Relaxed structures: amorphous Ge39As22Te39

A learned potential made each cell by melting and quenching, and DFT then relaxed it at 0 K.

A cell of the glass, with its volume free (22 As, 39 Ge and 39 Te atoms), relaxed in r2SCAN+rVV10:
100
Lattice="14.259 0 0 0 14.259 0 0 0 14.259" pbc="T T T"
Ge 3.499 10.041 0.107
Te 11.39 3.797 0.186
Te 2.932 2.995 0.332
Te 9.161 0.717 0.458
Ge 6.732 11.938 0.494
Te 0.302 5.899 0.829
Ge 7.451 2.972 1.067
Ge 9.498 6.249 1.105
Ge 12.085 9.663 1.218
Ge 0.559 2.167 1.283
Te 9.359 9.002 1.349
Te 1.195 10.266 1.302
Ge 12.461 13.784 1.524
Ge 3.772 0.69 1.588
Ge 9.017 12.57 1.635
As 5.371 10.249 1.729
Ge 2.709 6.574 1.933
Te 6.96 5.924 2.057
Te 0.891 13.976 2.107
Ge 9.903 2.711 2.215
Ge 12.881 7.443 2.305
Ge 13.755 3.963 2.708
Ge 3.961 4.229 2.802
Te 5.814 1.898 2.906
Te 4.492 12.321 3.037
As 2.199 8.772 3.182
Te 12.142 11.334 3.333
Te 10.909 5.919 3.402
Te 11.99 1.311 3.585
Ge 8.725 10.293 4.056
Te 7.973 13.287 4.115
As 0.12 7.988 4.181
Te 1.705 3.734 4.313
Ge 7.137 6.752 4.64
As 6.447 9.119 4.626
Ge 10.13 0.228 5.108
As 3.667 11.183 5.235
As 7.949 3.269 5.34
Ge 12.881 9.786 5.447
Te 4.833 5.768 5.487
Ge 1.282 6.247 5.638
Ge 9.104 5.53 5.799
Te 2.082 13.202 5.807
Te 10.14 8.73 5.895
As 11.359 12.835 6.528
Te 13.053 5.688 6.552
Ge 0.471 11.236 6.631
Te 4.358 1.672 6.663
Ge 5.984 3.743 6.745
Te 0.025 1.704 6.775
As 9.424 1.877 6.828
Ge 6.51 9.747 7.013
Te 5.381 12.07 7.014
Te 2 9.094 7.215
As 7.718 0.119 7.342
Ge 8.862 10.2 7.676
As 9.421 12.639 8.036
Ge 12.827 14.188 8.078
Ge 2.223 2.412 8.161
As 7.979 6.251 8.233
As 2.475 4.883 8.322
As 12.568 9.165 8.51
Ge 0.164 5.615 8.761
Te 5.152 8.489 8.923
As 0.005 12.329 8.868
As 6.334 4.583 9.061
Ge 0.459 8.097 9.158
Te 10.177 5.407 9.43
Ge 6.488 0.954 9.487
As 8.058 2.913 9.601
Ge 11.012 7.952 9.965
Ge 7.343 7.832 10.072
As 9.101 9.545 10.059
As 12.55 11.051 10.128
Te 11.574 0.761 10.203
Ge 6.679 11.688 10.221
Te 3.809 11.873 10.243
Ge 1.699 13.59 10.304
As 2.528 1.629 10.432
Te 13.239 4.171 10.532
Ge 10.328 12.73 10.523
Te 3.042 4.888 10.875
Te 7.881 13.805 11.34
Te 1.459 8.963 11.366
Ge 1.129 3.229 11.873
As 6.838 6.27 11.897
As 8.521 3.089 12.004
As 9.19 5.511 12.102
Te 11.968 7.869 12.387
Ge 13.553 10.218 12.436
Te 6.608 10.354 12.558
Ge 9.594 9.472 12.832
Ge 3.378 12.035 12.833
Te 0.965 13.122 12.789
Te 6.086 3.2 12.999
Te 10.792 11.849 13.096
Te 12.985 1.606 13.689
Te 5.155 13.874 13.671
Te 3.763 7.414 13.79
Ge 6.513 7.775 14.087

A cell of the glass, with its volume free (22 As, 39 Ge and 39 Te atoms), relaxed in r2SCAN+rVV10:
100
Lattice="14.2705 0 0 0 14.2705 0 0 0 14.2705" pbc="T T T"
Ge 6.717 8.774 0.164
Ge 1.686 5.264 0.706
Te 0.04 9.329 0.707
As 6.316 2.416 0.773
Te 8.203 10.852 0.823
Te 4.285 9.726 0.89
Ge 2.208 2.858 1.232
Te 11.858 12.485 1.462
Ge 12.016 5.945 1.616
Te 7.44 6.787 1.633
Te 0.054 1.198 1.778
As 1.58 13.311 2.065
Te 8.86 0.074 2.256
Ge 5.367 5.128 2.302
Ge 14.143 11.396 2.398
Te 9.882 4.424 2.594
Te 5.12 13.223 2.553
Ge 1.068 6.772 2.657
Ge 6.555 1.138 2.942
Te 11.909 8.009 3.438
Ge 11.498 0.187 3.472
Ge 7.346 11.773 3.507
Te 3.333 2.591 3.599
Te 3.618 6.727 3.731
Te 14.184 4.431 3.809
Ge 9.311 6.656 4.264
Te 5.948 9.605 4.278
Ge 1.608 13.14 4.527
Ge 11.25 3.195 4.643
Te 7.021 4.693 4.637
Te 2.328 10.585 4.568
Ge 12.777 10.85 4.573
Te 9.864 10.611 4.745
Ge 2.479 4.687 5.186
Ge 12.946 6.344 5.152
Ge 9.876 13.62 5.349
Ge 6.718 1.773 5.459
Te 13.451 13.362 5.539
As 9.265 1.855 5.595
Te 7.223 13.255 5.859
Ge 0.284 9.942 6.213
Te 3.212 14.256 6.226
Te 10.851 5.334 6.348
As 5.18 4.902 6.455
Te 0.61 7.356 6.564
Ge 5.545 10.524 6.688
Te 3.95 8.444 7.28
Ge 3.347 11.811 7.312
Ge 9.781 10.839 7.373
As 10.812 13.038 7.618
Te 8.185 7.705 7.782
Ge 9.708 1.908 8.006
Te 12.354 1.917 8.013
Ge 5.786 6.784 7.953
Te 11.649 9.181 8.209
As 1 11.114 8.268
Te 6.038 3.326 8.429
Ge 7.577 10.225 8.468
As 8.859 13.957 8.767
As 8.892 4.025 9.079
Te 0.822 5.089 9.245
Te 4.808 12.949 9.461
Te 1.147 0.69 9.669
Ge 2.588 7.185 9.784
As 0.907 9.228 9.885
As 5.458 5.541 10.092
Te 11.313 5.181 10.277
Ge 12.257 2.7 10.475
As 10.836 8.762 10.673
Te 12.492 12.518 10.731
Te 5.038 8.829 10.767
Ge 3.374 0.415 10.946
As 8.703 10.024 10.893
Ge 10 13.467 10.935
As 7.809 6.144 10.951
As 6.627 1.168 11.214
Ge 8.416 2.871 11.26
As 1.509 3.999 11.519
As 4.57 2.527 11.57
Te 1.928 10.987 11.622
As 10.449 1.487 11.703
As 0.012 2.025 11.707
Ge 4.654 11.307 11.685
Ge 7.264 8.334 12.02
As 12 10.382 12.177
Ge 2.312 7.076 12.318
Ge 9.754 11.577 12.735
As 8.073 4.627 12.95
Ge 10.515 5.193 12.858
As 0.333 5.668 12.933
Te 3.159 13.793 13.462
Te 7.471 0.414 13.647
Ge 2.237 9.211 13.58
Te 4.05 5.693 13.835
Ge 13.104 14.188 13.805
Te 12.458 3.578 13.943
Ge 4.085 2.001 13.99
Te 10.791 7.504 13.976
As 10.991 1.417 14.073
Ge 5.774 12.334 14.253

A cell of the glass, with its volume free (22 As, 39 Ge and 39 Te atoms), relaxed in r2SCAN+rVV10:
100
Lattice="14.4174 0 0 0 14.4174 0 0 0 14.4174" pbc="T T T"
Ge 6.266 0.939 0.213
As 14.307 4.976 0.259
As 11.985 1.828 0.635
Te 6.797 7.192 0.782
Te 8.843 13.135 0.881
Ge 14.272 2.696 1.182
Ge 12.319 5.698 1.531
As 1.965 13.787 1.527
Te 8.249 3.45 1.661
Te 12.387 13.9 1.759
Te 1.583 6.241 1.889
Ge 9.159 7.033 1.895
Ge 10.117 9.38 2.139
Te 5.567 11.369 2.261
Te 12.605 8.167 2.533
As 5.986 0.229 2.602
Ge 10.676 2.745 2.556
Ge 5.925 8.776 2.631
Ge 3.574 0.58 2.944
Ge 0.171 0.045 3.035
As 2.752 2.897 3.32
As 6.447 2.524 3.389
Ge 14.09 10.659 3.443
As 0.318 2.45 3.593
As 11.825 4.61 3.697
Ge 2.74 10.066 3.712
Te 3.951 7.716 3.929
Ge 9.663 5.745 4.099
As 10.241 0.967 4.177
Te 11.741 11.507 4.453
Ge 14.021 6.838 4.598
Te 7.704 9.25 4.573
Ge 6.373 11.574 4.805
Ge 8.233 2.155 5.009
As 6.584 5.522 4.981
Ge 3.099 13.645 5.023
Te 0.496 12.954 5.164
As 8.362 13.032 5.272
Te 0.793 9.18 5.464
As 4.004 11.394 5.636
Ge 3.184 3.198 5.741
As 8.577 4.426 5.934
Ge 10.238 7.449 5.933
Te 11.619 2.02 6.162
Ge 10.792 9.865 6.295
Ge 6.45 7.66 6.469
Ge 0.559 1.17 6.606
Ge 5.012 4.673 6.633
As 7.612 0.474 6.785
Te 0.877 4.065 6.827
Te 3.407 0.881 7.064
Te 12.574 6.835 7.066
Ge 9.058 11.505 7.104
As 3.72 6.541 7.579
Ge 9.896 0.818 7.782
As 12.695 9.419 7.893
Te 8.656 7.404 8.025
Te 3.281 11.215 8.127
Te 10.917 12.901 8.259
Te 6.12 3.225 8.469
Te 7.026 10.7 8.535
Te 14.044 14.368 8.728
Ge 5.393 12.862 8.846
Ge 2.224 5.086 8.857
Ge 12.465 3.469 9.472
As 5.076 7.149 9.504
Ge 9.001 4.715 9.71
Te 0.839 7.093 9.736
Te 10.164 2.061 10.056
Te 11.407 9.459 10.142
Ge 5.308 4.818 10.422
As 0.811 11.005 10.489
Ge 0.886 0.892 10.743
As 3.281 1.563 10.68
Te 11.367 5.53 10.807
Ge 3.085 7.841 10.895
Ge 9.602 12.168 10.944
As 2.962 4.003 10.994
Te 7.75 14.184 11.275
Ge 5.72 12.451 11.407
As 2.927 10.274 11.539
Te 13.852 2.825 11.703
Ge 13.374 10.067 11.869
Te 7.39 4.862 11.966
Te 0.945 13.061 12.201
Te 11.604 13.397 12.2
Te 6.401 10.305 12.811
Te 13.719 7.66 12.986
Te 3.553 6.59 13.106
Ge 3.24 1.445 13.173
Ge 8.741 11.477 13.231
Te 4.501 13.562 13.606
Ge 8.654 0.894 13.7
Te 10.435 9.518 13.829
Ge 12.514 11.431 13.803
As 1.044 0.911 14.249
Ge 1.58 7.881 14.201
Te 2.443 10.315 14.185
Te 4.764 3.141 14.374
Te 10.279 5.606 14.355

A cell of the glass, with its volume free (22 As, 39 Ge and 39 Te atoms), relaxed in r2SCAN+rVV10:
100
Lattice="14.2967 0 0 0 14.2967 0 0 0 14.2967" pbc="T T T"
Ge 8.928 13.665 0.059
As 7.896 7.379 0.631
Te 5.067 13.247 0.578
As 10.408 4.64 0.742
Ge 12.289 8.192 1.048
Ge 0.071 4.273 1.175
Ge 2.63 14.109 1.193
Te 13.241 1.896 1.381
Ge 13.907 11.405 1.447
Ge 5.376 2.512 1.459
As 12.43 5.731 1.722
Te 4.831 9.382 1.86
Te 4.776 5.262 1.986
Te 0.425 8.955 2.031
Ge 9.746 13.218 2.324
Te 2.999 1.93 2.61
As 11.079 3.031 2.552
Ge 6.414 7.366 2.617
Ge 11.648 11.622 2.576
Te 1.029 13.03 2.908
Te 7.9 11.5 3.061
Ge 5.858 13.224 3.097
Te 1.178 5.432 3.265
Te 10.864 9.181 3.3
Ge 9.482 1.168 3.398
Te 8.307 4.601 3.496
Te 6.793 1.365 3.744
Ge 12.876 4.463 4.064
As 4.05 12.125 4.544
As 7.753 6.811 4.655
Ge 13.236 8.689 4.763
Te 12.498 12.531 4.889
Te 4.004 8.103 5.004
Te 4.743 3.932 5.523
Te 11.768 6.43 5.561
Ge 2.025 3.893 5.685
As 5.718 10.668 5.723
Ge 8.028 11.884 5.822
As 9.704 1.322 5.885
Te 1.551 10.729 5.882
Ge 5.661 6.316 6
Ge 10.22 13.207 6.082
Te 3.587 14.172 6.098
As 11.702 2.648 6.223
Te 1.477 6.4 6.521
Te 13.801 1.08 6.622
Te 8.909 9.518 6.556
Ge 3.087 9.116 7.412
As 12.832 9.442 7.404
Te 9.127 5.026 7.507
Ge 13.469 5.555 7.57
Ge 0.06 11.263 7.956
Te 7.221 14.215 7.959
As 5.169 10.613 8.067
Ge 4.847 13.017 8.108
Ge 10.726 10.342 8.167
Ge 13.067 13.381 8.296
Ge 5.023 1.963 8.464
Te 2.294 2.94 8.549
Te 5.704 6.94 8.545
As 10.657 12.811 8.484
Ge 11.269 3.672 8.613
Ge 13.575 7.684 8.98
Ge 13.917 2.548 9.077
Ge 7.417 5.092 9.415
As 2.434 5.266 9.739
As 1.559 8.458 9.823
Te 9.761 1.706 9.854
As 1.302 10.895 10.054
Te 9.919 8.958 10.255
Te 4.182 14.244 10.319
As 6.183 3.213 10.392
Te 13.708 0.248 10.529
Ge 7.089 0.273 10.682
Ge 12.082 7.629 10.966
Te 7.683 11.842 10.996
Ge 4.316 4.576 11.21
As 10.961 5.345 11.151
Te 0.276 4.729 11.271
Ge 10.506 11.615 11.394
As 13.51 11.087 11.477
Te 8.48 5.96 11.696
Te 5.517 8.795 11.763
Ge 10.305 1.97 12.377
Ge 1.367 8.331 12.351
Ge 4.7 6.526 12.703
As 13.269 8.936 12.732
Te 3.526 2.956 13.143
As 11.773 3.892 13.052
Te 1.378 0.042 13.199
Te 2.642 10.489 13.245
Te 11.261 13.91 13.172
Ge 0.475 11.904 13.447
Ge 1.599 4.684 13.557
Ge 7.841 11.482 13.601
Te 8.078 1.816 13.788
Te 10.246 10.403 13.856
As 2.596 6.898 13.994
Ge 6.515 9.337 14.148
As 6.442 5.513 14.164

A cell of the glass, with its volume free (22 As, 39 Ge and 39 Te atoms), relaxed in r2SCAN+rVV10:
100
Lattice="14.3602 0 0 0 14.3602 0 0 0 14.3602" pbc="T T T"
Ge 4.833 9.182 0.09
Te 7.184 10.345 0.413
Te 4.457 13.543 0.524
Te 7.171 5.38 0.659
Te 0.4 13.048 0.75
Ge 11.583 9.312 0.981
Ge 1.144 1.367 1.336
As 10.054 7.389 1.373
Ge 14.01 8.686 1.424
Ge 10.846 0.568 1.508
Ge 6.822 13.706 1.811
Te 13.349 2.594 2.027
As 4.551 3.042 1.995
Ge 12.455 13.08 2.169
Te 14.009 6.113 2.263
Ge 2.024 11.439 2.34
Te 4.319 7.946 2.352
As 10.907 11.123 2.484
Te 6.778 1.866 2.749
Ge 6.642 6.87 2.754
As 3.066 1.28 2.927
As 8.53 8.501 3.037
Ge 11.493 6.436 3.087
As 0.176 9.997 3.476
Te 10.549 4.114 3.721
Te 9.657 0.366 4
Te 6.173 11.789 4.056
As 13.52 14.158 4.16
As 2.486 12.992 4.286
Ge 12.166 10.2 4.378
Ge 2.337 2.624 4.872
Te 6.366 5.295 4.856
Ge 0.439 6.27 4.924
Te 2.782 5.187 5.045
As 11.627 7.844 5.106
Ge 8.89 5.356 5.345
As 9.214 7.798 5.345
Ge 1.114 8.635 5.36
Ge 8.101 13.004 5.45
Ge 3.968 11.488 5.514
As 0.47 12.612 5.598
Ge 11.618 13.843 5.648
As 0.133 2.217 5.895
Te 3.641 8.899 5.928
Te 4.523 1.612 6.017
Te 9.348 10.926 6.371
Ge 11.959 11.512 6.518
As 13.077 5.421 6.575
Ge 0.803 0.189 7.151
As 14.186 9.501 7.254
Te 7.59 0.352 7.395
As 11.728 1.087 7.538
Te 9.609 4.621 7.703
Ge 3.185 0.325 7.853
Te 0.338 3.85 7.952
Ge 5.163 3.987 8.007
Te 4.072 12.261 7.995
Ge 13.254 7.395 8.095
Ge 9.82 0.157 8.796
Te 4.862 6.636 8.803
Te 6.797 8.929 8.757
As 13.381 14.045 8.771
Ge 7.597 3.628 9.131
Ge 11.708 11.059 9.119
Te 11.013 8.295 9.271
Ge 1.207 9.357 9.372
Ge 3.76 9.5 9.613
Te 7.601 11.793 9.553
Te 0.56 6.807 10.017
Ge 3.608 0.978 10.208
Ge 9.346 2.123 10.231
Te 3.615 3.651 10.275
Te 11.521 3.631 10.417
As 9.962 12.616 10.411
As 14.009 1.143 10.697
Te 13.879 10.884 10.84
Te 6.025 0.35 11.038
Te 7.624 5.403 11.107
As 3.615 7.398 11.076
Ge 6.862 9.904 11.243
Te 1.692 13.808 11.216
Ge 12.715 8.467 11.555
Te 4.394 11.175 11.654
Ge 5.576 4.176 12.113
Ge 10.51 5.356 12.307
Te 12.226 14.299 12.313
Ge 9.853 1.231 12.532
As 5.464 7.543 12.672
As 6.401 2.06 12.973
Ge 8.348 8.676 12.993
Te 10.849 10.15 12.972
Te 1.971 2.597 13.547
Te 13.016 5.845 13.468
Ge 12.856 3.147 13.693
Te 1.22 8.578 13.681
As 4.763 5.593 13.997
Ge 2.901 10.734 14.017
Te 10.144 3.318 14.137
Te 9.005 13.656 14.107
Ge 4.384 1.723 14.314

A cell of the glass, with its volume free (22 As, 39 Ge and 39 Te atoms), relaxed in r2SCAN+rVV10:
100
Lattice="14.4297 0 0 0 14.4297 0 0 0 14.4297" pbc="T T T"
Te 3.64 0.577 0.03
Te 2.308 4.652 0.54
Te 2.241 8.425 0.505
Te 5.513 6.947 0.894
Ge 14.243 4.61 1.436
Ge 8.684 9.574 1.381
Te 8.419 0.061 1.68
Te 10.488 3.295 1.732
Ge 11.422 0.716 1.874
As 14.146 0.881 1.963
Ge 2.14 12.259 2.081
Te 6.135 3.1 2.16
Te 13.184 6.763 2.432
Te 6.485 10.917 2.414
Te 14.012 11.621 2.404
Ge 2.585 0.331 2.458
Te 9.016 6.987 2.453
Ge 1.016 9.124 3.031
Ge 8.484 2.331 3.119
Ge 5.591 5.489 3.142
As 14.123 2.932 3.215
Te 10.3 10.968 3.2
Ge 8.195 12.584 3.479
Ge 2.192 2.863 3.559
Ge 11.179 5.493 3.808
Te 4.825 14.127 3.841
Te 2.998 5.642 3.996
Te 2.907 10.751 4.064
Ge 7.219 6.939 4.377
Te 11.586 0.295 4.523
Ge 5.635 8.902 4.784
Ge 9.308 1.376 5.309
Ge 10.437 7.301 5.512
Ge 9.867 9.765 5.546
Ge 4.495 1.15 5.928
Te 7.972 13.625 5.93
Te 6.169 3.181 5.96
Te 13.127 4.201 5.972
Te 2.042 2.013 6.116
As 8.482 5.774 6.059
Te 7.435 10.274 6.304
Te 0.538 9.36 6.59
Ge 3.164 5.44 6.756
As 11.412 11.338 6.774
Ge 12.257 1.859 7.184
As 9.861 2.83 7.212
Te 4.819 7.577 7.173
Te 0.623 13.172 7.271
As 4.649 11.947 7.359
Ge 1.1 6.961 7.501
As 5.441 14.267 7.803
Ge 13.376 5.824 7.937
Ge 12.759 9.631 7.92
Te 11.27 7.445 8.078
Ge 7.037 6.245 8.164
As 5.548 4.1 8.303
As 9.945 11.917 8.665
As 2.649 12.405 8.838
As 8.855 1.354 8.921
As 11.396 13.846 9.258
As 3.563 0.246 9.39
Ge 13.65 12.766 9.427
Ge 5.824 11.238 9.48
Te 7.43 9.163 9.6
Ge 7.142 2.975 9.804
Te 12.627 2.518 10.016
Te 1.746 7.485 10.113
Ge 13.553 4.972 10.237
As 10.479 10.127 10.294
As 13.02 10.372 10.274
As 7.038 13.237 10.345
Ge 10.037 2.665 10.666
As 8.711 4.757 10.698
Te 2.459 3.277 11.136
Te 3.971 10.791 11.234
Te 0.76 13.83 11.246
Ge 13.949 8.23 11.408
As 4.944 14.057 11.386
Te 5.03 6.378 11.543
Te 11.886 6.583 11.504
Ge 11.154 13.875 11.726
Te 6.025 1.994 11.955
Ge 0.946 5.309 11.953
Ge 6.577 8.451 12.002
Ge 10.132 11.668 12.181
Te 7.593 12.262 12.769
Te 9.795 1.323 12.88
As 0.781 10.951 12.909
Ge 13.274 14.115 12.963
Te 8.809 7.57 13.079
As 8.402 5.011 13.158
Ge 5.536 10.347 13.371
Ge 2.04 2.413 13.553
As 5.87 4.983 13.589
Te 12.882 3.881 13.742
As 14.279 8.834 13.82
Ge 14.178 1.667 14.087
Te 11.357 10.395 14.079
Ge 13.478 11.988 14.254
Ge 2.888 11.055 14.364
